Relaxed point defects in In2O3 (Ia-3)

Each is one defect in a periodic cell, named by the atoms that it adds and removes. Nearby atoms may have rearranged, and its site needn't be the most stable one. Unless it was free, the lattice is the bulk crystal's, which may come from another functional.

Zn in place of one In atom (In31O48Zn, charge -1), loosely relaxed in r2SCAN:
80
Lattice="0 0 -10.1578 0 10.1578 0 10.1578 0 0" pbc="T T T"
In 7.612 0.346 -10.154
In 7.624 5.413 -10.153
In 2.555 4.692 -10.117
In 2.545 9.834 -10.141
In 5.038 2.523 -9.776
In 0.008 7.61 -9.812
O 1.583 6.275 -9.051
O 3.484 1.202 -9.027
O 9.032 1.567 -8.964
O 1.135 3.479 -8.954
O 6.652 3.872 -9.049
O 6.197 6.641 -8.962
O 3.969 8.582 -8.955
O 8.591 8.958 -9.044
O 6.279 1.108 -8.578
O 3.873 3.94 -8.56
O 8.972 6.185 -8.586
O 1.196 9.029 -8.592
In 4.695 0.042 -7.607
In 9.837 0.016 -7.617
Zn 2.543 2.545 -7.615
In 7.62 2.538 -7.62
In 0.384 5.034 -7.636
In 5.401 5.058 -7.624
In 2.541 7.617 -7.621
In 7.619 7.617 -7.621
O 1.205 1.131 -6.676
O 8.962 3.968 -6.661
O 6.265 9.049 -6.656
O 3.885 6.204 -6.649
O 3.941 1.6 -6.289
O 6.207 3.509 -6.276
O 1.112 6.647 -6.287
O 9.04 8.59 -6.28
O 8.586 1.203 -6.192
O 1.604 3.869 -6.22
O 6.647 6.275 -6.197
O 3.499 8.96 -6.19
In 0.044 2.551 -5.465
In 5.073 7.624 -5.429
In 2.525 0.381 -5.123
In 7.626 4.729 -5.087
In 2.538 5.398 -5.1
In 7.614 9.82 -5.089
In 5.061 2.535 -4.76
In 0.009 7.621 -4.745
O 6.645 1.197 -3.964
O 3.512 3.881 -3.953
O 8.589 6.277 -3.968
O 1.575 8.969 -3.973
O 1.11 1.579 -3.882
O 9.052 3.503 -3.895
O 3.964 6.644 -3.883
O 6.194 8.586 -3.881
O 3.875 1.109 -3.51
O 6.278 3.961 -3.514
O 1.201 6.194 -3.517
O 8.959 9.042 -3.512
In 0.349 0.004 -2.548
In 5.416 0.005 -2.537
In 2.541 2.537 -2.541
In 7.62 2.537 -2.542
In 4.733 5.07 -2.534
In 9.823 5.069 -2.546
In 2.541 7.616 -2.541
In 7.62 7.616 -2.542
O 8.961 1.114 -1.57
O 1.206 3.966 -1.574
O 6.28 6.19 -1.572
O 3.882 9.038 -1.568
O 6.187 1.572 -1.189
O 3.972 3.496 -1.2
O 9.046 6.647 -1.202
O 1.117 8.588 -1.2
O 1.57 1.192 -1.129
O 8.594 3.878 -1.12
O 3.506 6.262 -1.109
O 6.65 8.956 -1.115
In 0.021 2.54 -0.323
In 5.072 7.612 -0.339

Zn in place of one In atom (In31O48Zn, charge +1), loosely relaxed in r2SCAN:
80
Lattice="0 0 -10.1578 0 10.1578 0 10.1578 0 0" pbc="T T T"
In 2.572 9.821 -10.149
In 4.989 2.59 -9.859
In 0.027 7.592 -9.843
O 8.648 8.925 -9.084
O 3.605 1.206 -9.041
O 8.982 1.56 -8.96
O 1.109 3.486 -8.954
O 6.614 3.751 -9.024
O 1.561 6.273 -9.038
O 6.195 6.605 -8.972
O 3.964 8.59 -8.953
O 3.856 3.992 -8.605
O 8.949 6.161 -8.614
O 1.213 9.048 -8.586
O 6.495 0.586 -8.153
In 7.641 7.624 -7.692
In 9.832 0 -7.621
In 2.557 2.531 -7.611
In 7.649 2.537 -7.555
In 0.343 5.078 -7.621
In 5.398 5.078 -7.622
In 2.555 7.621 -7.628
Zn 4.452 10.149 -7.615
O 6.47 9.606 -7.12
O 1.215 1.105 -6.654
O 8.951 3.997 -6.628
O 3.854 6.158 -6.633
O 3.967 1.561 -6.288
O 6.197 3.553 -6.272
O 1.104 6.67 -6.287
O 8.967 8.599 -6.285
O 8.65 1.232 -6.161
O 1.562 3.882 -6.203
O 6.613 6.409 -6.219
O 3.603 8.941 -6.194
In 0.029 2.563 -5.398
In 4.985 7.558 -5.375
In 2.572 0.334 -5.09
In 7.605 4.766 -5.076
In 2.495 5.41 -5.067
In 7.67 9.897 -5.058
In 10.145 7.631 -4.753
In 5.057 2.539 -4.749
O 3.491 3.88 -3.973
O 8.568 6.29 -3.987
O 6.207 8.634 -4.042
O 1.577 8.956 -3.989
O 6.645 1.216 -3.911
O 1.123 1.559 -3.881
O 9.029 3.518 -3.871
O 3.929 6.631 -3.847
O 3.885 1.121 -3.495
O 6.266 3.962 -3.505
O 1.17 6.201 -3.512
O 8.962 9.049 -3.508
In 2.517 2.539 -2.552
In 7.612 7.611 -2.574
In 5.411 0 -2.543
In 7.611 2.549 -2.512
In 4.719 5.076 -2.54
In 9.799 5.078 -2.543
In 2.514 7.616 -2.53
In 0.361 10.156 -2.542
O 8.965 1.111 -1.58
O 1.173 3.957 -1.572
O 6.266 6.196 -1.582
O 3.886 9.035 -1.588
O 3.933 3.521 -1.231
O 9.029 6.639 -1.215
O 1.122 8.597 -1.201
O 6.646 8.942 -1.175
O 1.58 1.2 -1.094
O 8.57 3.869 -1.098
O 3.491 6.274 -1.111
O 6.21 1.525 -1.047
In 10.15 2.529 -0.333
In 5.056 7.618 -0.337
In 7.675 0.264 -0.03
In 2.5 4.744 -0.013
In 7.605 5.391 -0.01

Zn in place of one In atom (In31O48Zn, atomic moments summing to 0.9 μB), loosely relaxed in r2SCAN:
80
Lattice="0 0 -10.1578 0 10.1578 0 10.1578 0 0" pbc="T T T"
In 7.602 0.329 -10.153
In 2.541 4.727 -10.156
In 2.571 9.801 -10.138
In 5.062 2.511 -9.792
In 0.004 7.614 -9.823
O 8.585 8.956 -9.052
O 3.55 1.154 -8.987
O 9.002 1.569 -8.955
O 6.641 3.849 -9.041
O 1.572 6.272 -9.049
O 6.193 6.621 -8.97
O 3.995 8.605 -8.957
O 1.125 3.484 -8.949
O 3.876 3.955 -8.582
O 8.956 6.191 -8.594
O 1.188 9.04 -8.595
O 6.223 1.061 -8.535
Zn 4.772 0 -7.619
In 9.811 -0.001 -7.621
In 2.568 2.515 -7.592
In 7.595 2.528 -7.594
In 0.348 5.077 -7.621
In 5.414 5.078 -7.621
In 2.569 7.641 -7.648
In 7.594 7.628 -7.648
O 3.877 6.199 -6.659
O 6.224 9.098 -6.707
O 1.188 1.115 -6.647
O 8.957 3.965 -6.648
O 3.996 1.553 -6.284
O 6.193 3.535 -6.272
O 1.123 6.67 -6.292
O 9 8.587 -6.287
O 3.55 9.001 -6.251
O 8.586 1.2 -6.191
O 1.573 3.884 -6.192
O 6.642 6.308 -6.201
In 0.004 2.542 -5.417
In 5.061 7.644 -5.449
In 2.572 0.354 -5.103
In 7.617 4.748 -5.079
In 2.54 5.429 -5.084
In 7.603 9.829 -5.087
In -0.001 7.627 -4.752
In 5.072 2.535 -4.746
O 6.651 1.203 -3.952
O 3.506 3.887 -3.959
O 8.591 6.282 -3.972
O 1.591 8.961 -3.994
O 1.125 1.569 -3.878
O 9.043 3.512 -3.879
O 3.969 6.659 -3.895
O 6.2 8.592 -3.91
O 3.885 1.118 -3.499
O 6.279 3.961 -3.508
O 1.196 6.199 -3.517
O 8.968 9.049 -3.52
In 0.358 0 -2.543
In 5.424 0 -2.542
In 2.543 2.537 -2.534
In 7.622 2.538 -2.534
In 4.738 5.078 -2.541
In 9.821 5.078 -2.541
In 2.544 7.619 -2.549
In 7.622 7.619 -2.549
O 8.969 1.108 -1.564
O 1.197 3.957 -1.566
O 6.279 6.196 -1.576
O 3.884 9.039 -1.585
O 6.201 1.564 -1.174
O 3.969 3.496 -1.188
O 9.043 6.645 -1.205
O 1.123 8.588 -1.206
O 1.59 1.194 -1.088
O 8.591 3.875 -1.112
O 3.507 6.269 -1.124
O 6.652 8.954 -1.131
In -0.001 2.53 -0.332
In 5.072 7.622 -0.337
In 7.616 5.408 -0.005

Zn in place of one In atom (In31O48Zn, charge +3, atomic moments summing to 1.8 μB), loosely relaxed in r2SCAN:
80
Lattice="0 0 -10.1578 0 10.1578 0 10.1578 0 0" pbc="T T T"
In 5.016 2.621 -9.877
In 0.019 7.584 -9.864
O 8.625 8.904 -9.08
O 3.635 1.197 -9.033
O 8.906 1.534 -8.957
O 6.608 3.764 -9.011
O 1.553 6.273 -9.047
O 6.187 6.61 -8.976
O 1.082 3.474 -8.946
O 3.966 8.63 -8.919
O 3.84 3.974 -8.609
O 8.955 6.124 -8.638
O 1.216 9.054 -8.586
O 6.448 0.524 -8.113
In 7.688 7.534 -7.691
In 2.52 2.561 -7.611
In 7.69 2.624 -7.556
In 0.342 5.077 -7.621
In 5.373 5.078 -7.622
In 2.52 7.591 -7.63
Zn 4.294 10.153 -7.618
In 9.817 10.156 -7.621
O 6.411 9.671 -7.163
O 1.215 1.101 -6.653
O 8.956 4.029 -6.603
O 3.84 6.18 -6.631
O 3.966 1.524 -6.322
O 6.188 3.549 -6.267
O 1.079 6.679 -6.295
O 8.896 8.624 -6.287
O 8.625 1.252 -6.164
O 1.555 3.882 -6.195
O 6.609 6.394 -6.234
O 3.632 8.955 -6.202
In 0.02 2.57 -5.377
In 5.017 7.53 -5.362
In 2.546 0.346 -5.07
In 7.601 4.766 -5.055
In 2.493 5.409 -5.061
In 7.73 9.931 -4.962
In 10.141 7.624 -4.755
In 5.082 2.542 -4.742
O 6.222 8.658 -4.076
O 3.506 3.866 -3.998
O 8.57 6.298 -3.999
O 1.606 8.943 -4.01
O 6.656 1.23 -3.871
O 1.127 1.561 -3.867
O 9.038 3.526 -3.857
O 3.942 6.628 -3.839
O 3.895 1.121 -3.527
O 6.269 3.966 -3.498
O 1.181 6.2 -3.52
O 9.002 9.04 -3.492
In 2.526 2.554 -2.554
In 7.618 7.589 -2.585
In 5.407 0.001 -2.54
In 7.618 2.568 -2.499
In 4.723 5.076 -2.54
In 9.815 5.078 -2.542
In 2.524 7.602 -2.528
In 0.394 10.156 -2.541
O 9.003 1.117 -1.592
O 1.182 3.955 -1.564
O 6.268 6.192 -1.586
O 3.895 9.035 -1.556
O 3.942 3.527 -1.242
O 9.039 6.631 -1.229
O 1.128 8.595 -1.214
O 6.656 8.927 -1.214
O 1.608 1.213 -1.073
O 8.573 3.86 -1.086
O 3.505 6.289 -1.086
O 6.225 1.501 -1.01
In 10.145 2.533 -0.331
In 5.082 7.614 -0.343
In 7.731 0.227 -0.122
In 2.495 4.746 -0.022
In 7.6 5.39 -0.03
In 2.548 9.81 -0.012

Zn in place of one In atom (In31O48Zn, charge +2, atomic moments summing to 0.9 μB), loosely relaxed in r2SCAN:
80
Lattice="0 0 -10.1578 0 10.1578 0 10.1578 0 0" pbc="T T T"
In 5.015 2.611 -9.869
In 0.024 7.584 -9.849
O 8.644 8.916 -9.085
O 3.629 1.189 -9.03
O 8.966 1.554 -8.959
O 6.613 3.758 -9.016
O 1.561 6.274 -9.033
O 6.188 6.609 -8.978
O 1.105 3.484 -8.945
O 3.973 8.618 -8.938
O 3.854 3.966 -8.606
O 8.945 6.149 -8.623
O 1.221 9.05 -8.586
O 6.491 0.598 -8.175
In 7.651 7.595 -7.697
In 9.831 0.001 -7.621
In 2.537 2.552 -7.596
In 7.665 2.571 -7.555
In 0.333 5.078 -7.617
In 5.389 5.08 -7.618
In 2.537 7.613 -7.613
Zn 4.397 10.155 -7.63
O 6.416 9.664 -7.174
O 1.221 1.103 -6.65
O 8.951 4.006 -6.614
O 3.842 6.16 -6.632
O 3.971 1.539 -6.312
O 6.193 3.556 -6.267
O 1.085 6.669 -6.285
O 8.928 8.611 -6.288
O 8.641 1.239 -6.159
O 1.554 3.881 -6.193
O 6.601 6.418 -6.226
O 3.601 8.935 -6.193
In 0.023 2.563 -5.381
In 4.983 7.554 -5.372
In 2.563 0.321 -5.083
In 7.602 4.772 -5.068
In 2.492 5.407 -5.06
In 7.687 9.907 -5.022
In 10.138 7.627 -4.752
In 5.073 2.537 -4.747
O 6.207 8.644 -4.064
O 3.5 3.866 -3.987
O 8.568 6.293 -3.99
O 1.58 8.947 -3.989
O 6.653 1.222 -3.892
O 1.127 1.554 -3.87
O 9.035 3.523 -3.862
O 3.932 6.626 -3.842
O 3.891 1.116 -3.516
O 6.27 3.962 -3.5
O 1.174 6.196 -3.514
O 8.972 9.048 -3.503
In 2.524 2.542 -2.556
In 7.615 7.6 -2.581
In 5.408 0 -2.544
In 7.62 2.558 -2.507
In 4.724 5.074 -2.543
In 9.808 5.077 -2.54
In 2.515 7.604 -2.529
In 0.371 10.153 -2.541
O 8.984 1.113 -1.582
O 1.181 3.953 -1.566
O 6.268 6.194 -1.586
O 3.889 9.032 -1.572
O 3.937 3.522 -1.234
O 9.035 6.635 -1.22
O 1.122 8.592 -1.207
O 6.652 8.939 -1.197
O 1.603 1.205 -1.072
O 8.575 3.864 -1.092
O 3.501 6.281 -1.095
O 6.214 1.518 -1.03
In 10.151 2.533 -0.328
In 5.074 7.616 -0.347
In 7.699 0.254 -0.067
In 2.499 4.746 -0.014
In 7.604 5.389 -0.021
In 2.554 9.8 -0.008

One interstitial Zn atom (In32O48Zn, charge +2), loosely relaxed in r2SCAN:
81
Lattice="0 0 -10.1578 0 10.1578 0 10.1578 0 0" pbc="T T T"
In 5.101 2.551 -9.84
In 10.142 7.626 -9.839
O 3.402 1.216 -8.985
O 9.197 1.531 -8.962
O 6.69 3.858 -9.049
O 1.548 6.275 -9.047
O 6.191 6.637 -8.969
O 3.978 8.582 -8.991
O 8.573 8.944 -9.025
Zn 1.304 1.299 -8.851
O 1.176 3.404 -8.943
O 6.275 1.112 -8.613
O 3.938 4.01 -8.617
O 8.956 6.193 -8.601
O 1.198 9.195 -8.627
In 7.623 2.522 -7.619
In 0.321 5.098 -7.609
In 5.473 5.091 -7.615
In 2.542 7.621 -7.637
In 7.585 7.586 -7.623
In 4.738 10.144 -7.623
In 9.689 10.022 -7.49
In 2.803 2.801 -7.36
O 1.217 1.173 -6.757
O 8.964 3.936 -6.67
O 3.876 6.181 -6.673
O 6.266 9.036 -6.662
O 6.183 3.486 -6.286
O 1.112 6.687 -6.3
O 8.582 1.168 -6.183
O 4.012 1.543 -6.225
O 6.644 6.267 -6.188
O 8.977 8.512 -6.232
O 3.49 8.962 -6.223
O 1.545 3.934 -6.149
In 10.146 2.536 -5.422
In 5.071 7.612 -5.432
In 2.553 0.319 -5.061
In 7.615 4.727 -5.089
In 2.547 5.47 -5.068
In 7.579 9.788 -5.055
In 5.095 2.543 -4.689
In 10.15 7.604 -4.72
O 6.64 1.19 -3.969
O 3.489 3.873 -3.979
O 8.575 6.272 -3.98
O 1.56 8.954 -3.966
O 1.115 1.545 -3.886
O 9.039 3.496 -3.893
O 3.973 6.641 -3.891
O 6.18 8.572 -3.886
O 3.862 1.109 -3.473
O 6.271 3.97 -3.517
O 1.193 6.189 -3.523
O 8.949 9.04 -3.502
In 7.589 2.535 -2.575
In 9.791 5.103 -2.581
In 2.538 7.583 -2.572
In 7.606 7.603 -2.554
In 5.442 10.148 -2.555
In 2.526 2.539 -2.539
In 4.73 5.07 -2.547
In 0.322 10.139 -2.534
O 8.947 1.133 -1.587
O 1.172 3.975 -1.579
O 6.275 6.178 -1.586
O 3.929 8.976 -1.646
O 6.196 1.558 -1.204
O 3.939 3.489 -1.197
O 8.517 3.925 -1.182
O 9.043 6.656 -1.211
O 1.136 8.572 -1.214
O 3.499 6.265 -1.123
O 6.659 8.947 -1.118
O 1.535 1.196 -0.97
In 10.029 2.666 -0.47
In 5.106 7.578 -0.37
In 2.67 9.69 -0.137
In 7.628 0.32 -0.019
In 2.539 4.737 -0.015
In 7.607 5.438 -0.011
